Relaxed surfaces of La5Ba2CaGa12 (R-3m)

Miller indices refer to the conventional cell with roughly a = 4.3 Å, c = 103.4 Å. A slab's termination, or an adsorbate's site, needn't be the most stable one. Unless it was free, the lattice is the bulk crystal's, which may come from another functional.

A (1 1 -2 12) slab (10 Ba, 5 Ca, 60 Ga and 25 La atoms), relaxed in r2SCAN+rVV10 with the first 40 atoms held:
100
Lattice="7.4373 0 0 2.4791 35.6294 0 0 0 25.9267" pbc="T T F"
La 6.198 20.244 11.109
La 3.719 2.965 11.242
Ca 4.958 11.605 11.176
La 2.479 29.42 11.176
Ga 8.677 22.4 11.645
Ga 3.719 22.443 11.655
Ga 4.958 31.579 11.712
Ga 7.437 31.585 11.713
Ga 1.24 5.031 11.755
Ga 6.198 5.114 11.776
Ba 2.479 15.195 12.067
La 6.198 24.581 12.186
La 2.479 33.741 12.249
Ba 3.719 7.497 12.368
Ga 7.437 17.579 12.659
Ga 4.958 17.661 12.68
Ga 3.719 26.742 12.723
Ga 8.677 26.737 12.722
Ga 2.479 0.249 12.78
Ga 4.958 0.292 12.79
La 2.479 19.727 13.193
La 7.437 2.448 13.326
Ca 1.24 11.087 13.259
La 6.198 28.902 13.259
Ga 4.958 21.883 13.728
Ga 7.437 21.926 13.739
Ga 4.958 4.514 13.839
Ga 3.719 31.067 13.797
Ga 8.677 31.062 13.796
Ga 2.479 4.596 13.859
Ba 6.198 14.678 14.151
La 2.479 24.063 14.27
La 6.198 33.223 14.333
Ba 7.437 6.98 14.451
Ga 3.719 17.061 14.743
Ga 1.24 17.143 14.763
Ga 4.958 26.219 14.805
Ga 7.437 26.225 14.807
Ga 3.719 35.404 14.874
Ga 8.677 35.361 14.863
Ba 2.448 16.99 7.515
Ba 3.674 7.739 7.689
La 6.19 25.658 8.195
La 2.482 34.813 8.251
Ga 4.979 18.849 8.425
Ga 7.426 18.935 8.407
Ga 8.674 27.734 8.506
Ga 3.706 27.79 8.536
Ga 2.476 1.298 8.574
Ga 4.956 1.292 8.571
La 2.48 20.88 9.05
La 6.203 29.933 9.127
La 7.435 3.423 9.183
Ca 1.399 11.996 9.441
Ga 4.933 23.082 9.534
Ga 7.462 23.09 9.53
Ga 2.447 5.594 9.64
Ga 4.984 5.621 9.641
Ga 3.743 32.23 9.599
Ga 8.641 32.253 9.595
Ba 6.196 15.852 9.81
Ba 7.444 7.899 10.087
La 2.48 25.073 10.105
La 6.193 34.223 10.167
Ga 3.718 18.145 10.545
Ga 8.665 18.176 10.552
Ga 4.95 27.251 10.643
Ga 7.451 27.258 10.646
Ga 1.255 0.771 10.709
Ga 6.178 0.756 10.704
La 6.141 19.226 15.025
La 3.709 1.889 15.095
Ca 4.844 10.657 15.078
La 2.55 28.364 15.091
Ga 8.559 21.094 15.84
Ga 3.654 21.458 15.861
Ga 7.577 30.257 15.944
Ga 5.033 30.536 15.925
Ga 1.256 3.709 15.966
Ga 6.247 3.86 15.979
La 6.294 23.68 16.373
La 2.439 32.857 16.418
Ca 1.191 10.26 16.793
Ba 2.34 14.618 16.866
Ga 5.07 16.57 16.854
Ga 3.68 25.568 16.904
Ga 8.657 26.143 17.046
Ba 3.67 5.69 17.065
Ga 7.472 17.178 17.071
Ga 4.97 35.141 17.072
Ga 7.441 35.255 17.13
La 2.738 18.771 17.369
La 5.953 27.834 17.444
La 7.48 1.215 17.595
Ga 5.315 20.915 17.566
Ga 3.347 30.046 17.625
Ga 4.959 2.592 17.809
Ga 7.44 19.813 18.035
Ga 8.712 28.798 18.048
Ga 2.587 2.464 18.062
